Relaxed surfaces of CsRu2P2 (I4/mmm)

Miller indices refer to the conventional cell with roughly a = 4.0 Å, c = 13.9 Å. A slab's termination, or an adsorbate's site, needn't be the most stable one. Unless it was free, the lattice is the bulk crystal's, which may come from another functional.

A (001) slab (4 Cs, 8 P and 8 Ru atoms), relaxed in r2SCAN:
20
Lattice="5.7114 0 0 0 5.7114 0 0 0 30.4574" pbc="T T F"
Cs 0 0 8.524
P 2.856 0 10.61
P 0 2.856 10.61
Ru 1.429 1.429 11.71
Ru 4.283 1.429 11.71
Ru 1.429 4.283 11.71
Ru 4.283 4.283 11.71
P 0 0 12.813
P 2.856 2.856 12.807
Cs 2.856 0 15.229
Cs 0 2.856 15.229
P 2.856 2.856 17.644
P 0 0 17.65
Ru 1.427 1.427 18.747
Ru 4.284 1.427 18.747
Ru 1.427 4.284 18.747
Ru 4.284 4.284 18.747
P 2.856 0 19.848
P 0 2.856 19.848
Cs 2.856 2.856 21.934

A (101) slab (4 Cs, 8 P and 8 Ru atoms), relaxed in r2SCAN:
20
Lattice="4.0386 0 0 -2.0193 7.3226 0 0 0 30.5723" pbc="T T F"
P 2.019 1.984 8.239
Ru 0 2.906 8.601
Cs 2.019 6.33 9.18
Ru 2.019 2.33 10.474
P 0 3.384 10.797
P 2.019 0.663 12.059
Ru 0 1.713 12.38
Cs 2.019 5.126 13.35
Ru 2.019 1.151 14.312
P 0 2.205 14.619
P 0 6.871 15.954
Ru 0 0.603 16.26
Cs 2.019 3.951 17.223
Ru 2.019 0.041 18.192
P 0 1.091 18.514
P 0 5.693 19.775
Ru 2.019 6.746 20.099
Cs 2.019 2.746 21.392
Ru 0 6.171 21.971
P 2.019 7.093 22.333

A (112) slab (6 Cs, 12 P and 12 Ru atoms), relaxed in r2SCAN:
30
Lattice="5.7114 0 0 0 7.5959 0 0 0 31.432" pbc="T T F"
P 0 4.064 8.325
Cs 2.856 6.582 8.527
Ru 1.5 2.7 9.176
Ru 4.211 2.7 9.176
P 0 1.163 9.996
P 2.856 3.277 10.935
Ru 1.434 1.633 11.748
Ru 4.278 1.633 11.748
Cs 0 5.455 11.699
P 2.856 0.076 12.648
P 0 2.115 13.471
Ru 1.431 0.569 14.387
Ru 4.28 0.569 14.387
Cs 2.856 4.382 14.398
P 0 6.624 15.309
P 2.856 1.052 16.123
Cs 0 3.294 17.034
Ru 1.425 7.107 17.045
Ru 4.287 7.107 17.045
P 2.856 5.562 17.961
P 0 0.004 18.784
Cs 2.856 2.222 19.733
Ru 1.422 6.043 19.684
Ru 4.29 6.043 19.684
P 0 4.399 20.497
P 2.856 6.514 21.436
Ru 1.355 4.977 22.256
Ru 4.356 4.977 22.256
Cs 0 1.095 22.905
P 2.856 3.613 23.107

A (103) slab (5 Cs, 10 P and 10 Ru atoms), relaxed in r2SCAN:
25
Lattice="4.0386 0 0 -2.0193 9.2866 0 0 0 30.1545" pbc="T T F"
Ru 2.019 2.698 8.302
P 0 3.495 8.892
Cs 2.019 6.799 8.89
P 2.019 0.584 9.056
Ru 0 1.398 9.785
Ru 2.019 0.035 11.279
P 0 0.863 12.019
Cs 2.019 4.016 12.019
P 0 7.152 12.046
Ru 2.019 7.984 12.777
Ru 0 6.677 14.306
P 2.019 7.517 15.02
Cs 2.019 1.383 15.077
P 0 4.536 15.134
Ru 2.019 5.376 15.848
Ru 0 4.069 17.377
P 0 1.903 18.136
P 2.019 4.901 18.109
Cs 0 8.037 18.136
Ru 2.019 2.732 18.876
Ru 0 1.368 20.369
P 2.019 2.183 21.098
Cs 0 5.254 21.265
P 2.019 8.558 21.263
Ru 2.019 0.069 21.853

A (113) slab (18 Cs, 36 P and 36 Ru atoms), relaxed in r2SCAN:
90
Lattice="11.4228 0 0 2.8557 16.4793 0 0 0 27.4361" pbc="T T F"
Cs 11.424 15.419 7.887
P 11.433 3.749 8.315
P 5.701 3.75 8.319
Ru 1.496 2.248 8.909
Ru 4.216 2.249 8.91
Ru 7.213 2.278 8.941
Ru 9.921 2.277 8.941
Cs 2.853 6.188 8.924
Cs 8.57 6.189 8.93
P 5.713 0.628 9.497
P 11.421 0.627 9.497
P 5.705 11.186 9.525
P 11.43 11.277 9.526
Ru 4.197 9.71 10.137
Ru 7.216 9.709 10.13
Ru 9.932 9.77 10.14
Ru 12.924 9.77 10.146
Cs 2.983 13.546 10.487
Cs 8.439 13.546 10.483
P 2.855 2.528 10.73
P 5.708 8.068 10.708
P 11.426 8.119 10.691
P 8.568 2.541 10.777
Ru 1.431 0.794 11.297
Ru 4.28 0.794 11.297
Ru 7.147 0.778 11.29
Ru 9.987 0.778 11.29
Cs 11.43 4.563 11.841
Cs 5.704 4.552 11.851
P 5.711 15.594 11.941
P 11.423 15.554 11.892
P 2.861 10.018 11.982
P 8.562 10.018 11.964
Ru 4.283 8.269 12.516
Ru 7.138 8.273 12.509
Ru 9.993 8.276 12.497
Ru 12.855 8.272 12.504
P 5.722 0.961 13.074
P 11.412 0.961 13.073
P 8.567 6.597 13.135
Cs 5.711 12.01 13.108
Cs 11.423 12.028 13.091
P 2.856 6.595 13.151
Ru 4.292 15.794 13.736
Ru 7.131 15.794 13.736
Ru 10.003 15.754 13.701
Ru 12.843 15.754 13.701
Cs 2.855 3.041 14.345
Cs 8.568 3.059 14.329
P 5.711 8.472 14.301
P 11.423 8.474 14.285
P 2.866 14.108 14.363
P 8.557 14.108 14.362
Ru 1.423 6.797 14.932
Ru 4.286 6.793 14.939
Ru 7.14 6.796 14.927
Ru 9.996 6.8 14.92
P 5.717 5.051 15.472
P 11.418 5.051 15.455
P 5.711 15.994 15.544
P 11.423 15.954 15.495
Cs 2.848 10.506 15.595
Cs 8.575 10.517 15.585
Ru 4.291 14.291 16.147
Ru 7.132 14.291 16.146
Ru 9.998 14.275 16.139
Ru 12.847 14.275 16.139
P 2.852 6.95 16.745
P 8.571 7.001 16.728
P 5.711 12.528 16.659
P 11.423 12.541 16.706
Cs 11.296 1.523 16.949
Cs 5.839 1.523 16.953
Ru 1.355 5.299 17.29
Ru 4.346 5.299 17.296
Ru 7.062 5.36 17.306
Ru 10.082 5.359 17.299
P 2.849 3.792 17.91
P 8.573 3.883 17.911
P 2.857 14.442 17.939
P 8.565 14.442 17.939
Cs 5.709 8.88 18.506
Cs 11.425 8.881 18.512
Ru 4.357 12.792 18.495
Ru 7.065 12.791 18.495
Ru 10.063 12.82 18.526
Ru 12.782 12.821 18.527
P 2.845 11.32 19.121
P 8.577 11.319 19.117
Cs 5.711 16.129 19.549

A (102) slab (6 Cs, 12 P and 12 Ru atoms), relaxed in r2SCAN:
30
Lattice="4.0386 0 0 0 16.23 0 0 0 26.2299" pbc="T T F"
P 0 8.326 8.251
Cs 2.019 5.273 8.66
Ru 2.019 9.143 8.812
Ru 2.019 1.163 8.865
P 0 2.054 9.304
P 2.019 15.465 10.005
Cs 0 12.357 10.201
Ru 0 8.171 10.513
Ru 0 0.166 10.577
P 2.019 9.122 11.061
P 0 6.196 11.693
Ru 2.019 7.153 12.244
Cs 2.019 3.089 12.272
Ru 2.019 15.31 12.278
P 0 0.008 12.881
P 2.019 13.282 13.349
Ru 0 6.138 13.986
Cs 0 10.202 13.958
Ru 0 14.211 13.952
P 2.019 7.094 14.537
P 0 4.169 15.169
Ru 2.019 5.119 15.717
Ru 2.019 13.124 15.653
Cs 2.019 0.934 16.029
P 0 14.055 16.225
P 2.019 11.237 16.926
Ru 0 4.147 17.418
Ru 0 12.127 17.364
Cs 0 8.018 17.57
P 2.019 4.965 17.978

A (213) slab (7 Cs, 14 P and 14 Ru atoms), relaxed in r2SCAN:
35
Lattice="7.5959 0 0 1.0736 8.9665 0 0 0 27.3362" pbc="T T F"
Cs 6.608 2.181 8.271
Ru 2.551 0.888 8.383
P 4.121 4.839 8.721
P 2.375 8.036 8.72
Ru 2.647 3.284 9.143
Ru 2.671 6.098 9.843
Cs 6.477 7.404 10.026
P 1.045 4.438 10.314
P 3.299 1.476 10.435
Ru 2.753 8.806 10.789
Ru 1.615 2.562 11.587
P 7.674 0.921 12.024
Cs 5.447 3.905 12.018
P 3.197 6.892 11.973
Ru 1.624 5.274 12.39
Ru 1.625 7.989 13.24
P 2.151 3.394 13.639
Cs 4.375 0.386 13.668
P 7.673 6.343 13.697
Ru 0.603 1.748 14.097
Ru 0.604 4.464 14.946
Cs 4.377 5.833 15.318
P 2.15 8.816 15.312
P 6.627 2.846 15.363
Ru 8.209 7.176 15.749
Ru 7.071 0.932 16.548
P 6.525 8.262 16.901
P 1.183 5.3 17.022
Cs 3.347 2.333 17.311
Ru 7.153 3.64 17.493
Ru 7.176 6.454 18.193
P 7.449 1.701 18.616
P 5.703 4.898 18.616
Ru 7.273 8.849 18.953
Cs 3.216 7.557 19.066

A (215) slab (7 Cs, 14 P and 14 Ru atoms), relaxed in r2SCAN:
35
Lattice="9.0305 0 0 -4.5153 8.3625 0 0 0 26.5962" pbc="T T F"
Cs 2.186 1.691 8.315
P 4.592 4.689 8.376
Ru 2.828 6 8.455
Ru -3.45 6.443 9.276
P 3.747 7.865 9.308
P 0.92 5.648 9.583
Ru -0.956 6.843 9.956
Cs 7.255 2.889 10.09
Ru 1.839 7.432 10.627
P 4.499 0.403 10.813
P -2.687 6.333 11.428
Ru 4.551 7.821 11.445
Cs 3.596 3.918 11.738
Ru -1.798 8.324 12.182
P 0.913 1.394 12.299
P 2.71 7.41 12.752
Ru 5.415 0.447 12.93
Cs 0 4.876 13.298
Ru 8.131 0.943 13.667
P 6.32 2.342 13.844
P -0.913 8.358 14.297
Ru 1.798 1.428 14.415
Cs 5.435 5.834 14.858
Ru 4.48 1.931 15.151
P 2.687 3.419 15.168
P 0.017 0.987 15.783
Ru 7.192 2.32 15.969
Cs 1.775 6.863 16.506
Ru 0.956 2.909 16.64
P -0.92 4.104 17.013
P 5.284 1.887 17.289
Ru 3.45 3.309 17.32
Ru 6.203 3.752 18.141
P 4.439 5.063 18.22
Cs -2.186 8.061 18.281

A (114) slab (12 Cs, 24 P and 24 Ru atoms), relaxed in r2SCAN:
60
Lattice="9.5036 0 0 -3.4324 10.8949 0 0 0 29.6851" pbc="T T F"
Cs 0.44 0.129 7.91
P 4.042 4.283 8.984
P 2.423 9.739 8.994
Ru 3.038 2.37 9.395
Ru 2.107 5.239 9.357
Ru 1.351 7.85 9.378
Ru 0.474 10.7 9.415
P 0.952 3.292 9.721
P -0.714 8.761 9.716
Cs 6.957 2.314 10.228
Cs 5.319 7.542 10.224
P 1.754 6.536 11.21
P 3.473 1.101 11.261
Ru 1.31 1.904 11.524
Ru 0.46 4.64 11.528
Ru -0.39 7.356 11.52
Ru -1.263 10.091 11.517
P 0.056 0.016 11.897
P -1.637 5.474 11.927
Cs 4.347 4.372 12.646
Cs 2.652 9.811 12.623
P 0.835 3.252 13.315
P -0.884 8.709 13.303
Ru -0.413 1.362 13.714
Ru -1.257 4.098 13.731
Ru -2.108 6.818 13.733
Ru -2.985 9.544 13.716
P 7.007 2.212 14.151
P 5.303 7.655 14.169
Cs 1.78 6.559 14.833
Cs 3.498 1.092 14.852
P 7.774 5.439 15.534
P 6.046 10.891 15.516
Ru 7.386 0.833 15.953
Ru 6.535 3.553 15.954
Ru 5.691 6.288 15.971
Ru 4.83 9.002 15.97
P 4.442 4.399 16.37
P 2.729 9.837 16.382
Cs 0.93 3.279 17.039
Cs -0.807 8.735 17.062
P 6.915 2.177 17.758
P 5.222 7.635 17.788
Ru 5.668 0.294 18.165
Ru 4.817 3.011 18.157
Ru 3.968 5.747 18.161
Ru 3.108 8.455 18.168
P 1.805 6.55 18.425
P 3.523 1.115 18.475
Cs 9.462 0.109 19.461
Cs -1.679 5.337 19.457
P 4.326 4.359 19.964
P 2.559 9.785 19.969
Ru 3.17 2.412 20.328
Ru 2.239 5.281 20.29
Ru 1.371 7.846 20.27
Ru 0.494 10.695 20.307
P 1.235 3.368 20.701
P -0.578 8.807 20.691
Cs 4.837 7.522 21.775

A (110) slab (10 Cs, 20 P and 20 Ru atoms), relaxed in r2SCAN:
50
Lattice="5.7114 0 0 0 14.0774 0 0 0 30.6586" pbc="T T F"
Cs 0 0 7.868
P 2.856 2.43 8.418
P 2.856 11.647 8.418
Ru 1.359 3.415 9.694
Ru 4.352 3.415 9.694
Ru 1.359 10.663 9.694
Ru 4.352 10.663 9.694
Cs 0 7.039 10.054
P 2.856 4.55 11.009
P 2.856 9.527 11.009
Cs 2.856 0 11.12
P 0 2.261 11.133
P 0 11.817 11.133
Ru 1.422 3.496 12.481
Ru 4.289 3.496 12.481
Ru 1.422 10.582 12.481
Ru 4.289 10.582 12.481
Cs 2.856 7.039 13.738
P 2.856 2.426 13.916
P 0 4.615 13.887
P 0 9.463 13.887
P 2.856 11.651 13.916
Cs 0 0 13.99
Ru 1.419 3.519 15.329
Ru 4.293 3.519 15.329
Ru 1.419 10.558 15.329
Ru 4.293 10.558 15.329
P 2.856 4.613 16.742
Cs 0 7.039 16.669
P 2.856 9.465 16.742
P 0 2.424 16.771
P 0 11.653 16.771
Cs 2.856 0 16.92
Ru 1.422 3.543 18.178
Ru 4.289 3.543 18.178
Ru 1.422 10.534 18.178
Ru 4.289 10.534 18.178
P 0 4.778 19.526
Cs 2.856 7.039 19.539
P 0 9.3 19.526
P 2.856 2.488 19.649
P 2.856 11.589 19.649
Cs 0 0 20.605
Ru 1.359 3.624 20.964
Ru 4.352 3.624 20.964
Ru 1.359 10.453 20.964
Ru 4.352 10.453 20.964
P 2.856 4.608 22.24
P 2.856 9.469 22.24
Cs 0 7.039 22.79

A (314) slab (9 Cs, 18 P and 18 Ru atoms), relaxed in r2SCAN:
45
Lattice="7.5959 0 0 2.1472 12.5893 0 0 0 27.1846" pbc="T T F"
Ru 2.693 0.37 8.418
Cs 6.664 1.731 8.476
P 3.501 11.178 8.527
P 4.139 4.254 9.286
Ru 2.655 2.671 9.472
Ru 3.704 9.149 9.478
P 2.251 7.42 9.644
Cs 7.623 10.384 9.765
P 3.34 0.745 10.551
Ru 2.695 5.383 10.551
Ru 3.856 11.7 10.679
P 1.095 3.69 10.822
Cs 6.491 6.59 10.937
P 4.26 9.636 11.595
Ru 1.657 1.681 11.838
Ru 2.705 7.942 11.796
P 0.092 0.01 12.031
Cs 5.453 2.975 12.451
P 3.219 5.915 12.764
Ru 1.644 4.27 12.988
Ru 2.695 10.551 12.982
P 8.736 8.851 13.203
Cs 6.522 11.843 13.592
P 2.162 2.246 13.982
Ru 0.607 0.546 14.203
Ru 1.657 6.827 14.196
P 7.678 5.182 14.421
Cs 5.444 8.122 14.734
P 3.209 11.087 15.153
Ru 1.644 9.416 15.347
Ru 0.596 3.155 15.389
P 6.637 1.46 15.59
Cs 4.406 4.507 16.247
P 2.206 7.407 16.362
Ru 9.188 11.986 16.506
Ru 8.202 5.714 16.634
P 7.557 10.352 16.634
Cs 3.275 0.713 17.42
P 1.051 3.677 17.54
Ru 7.193 1.948 17.706
Ru 8.242 8.426 17.712
P 6.758 6.843 17.898
Cs 4.234 9.366 18.709
P 9.543 12.508 18.658
Ru 8.204 10.727 18.767

A (114) slab (6 Cs, 12 P and 12 Ru atoms), relaxed in r2SCAN with the first 10 atoms held:
30
Lattice="5.7114 0 0 2.8557 9.0644 0 0 0 28.9935" pbc="T T F"
P 2.856 9.051 12.625
Ru 4.284 7.299 13.042
Ru 7.139 7.299 13.042
P 2.856 5.547 13.459
Cs 2.856 1.867 14.151
P 5.711 7.251 14.843
Ru 4.284 5.499 15.26
Ru 7.139 5.499 15.26
P 5.711 3.747 15.677
Cs 5.711 0.068 16.368
P 5.711 3.35 8.279
Ru 1.504 1.808 8.682
Ru 4.207 1.808 8.682
P 5.711 0.135 9.056
Cs 2.856 5.642 9.176
P 2.856 1.835 10.533
Ru 1.436 0.036 10.844
Ru 4.276 0.036 10.844
P 5.711 7.338 11.234
Cs 5.711 3.698 11.898
P 2.856 5.456 17.072
Ru 1.432 3.699 17.471
Ru 4.28 3.699 17.471
P 2.856 1.879 17.747
Cs 5.711 7.354 18.568
P 5.711 3.625 19.294
Ru 1.5 1.898 19.601
Ru 4.212 1.898 19.601
P 5.711 0.317 19.996
Cs 2.856 5.186 20.893
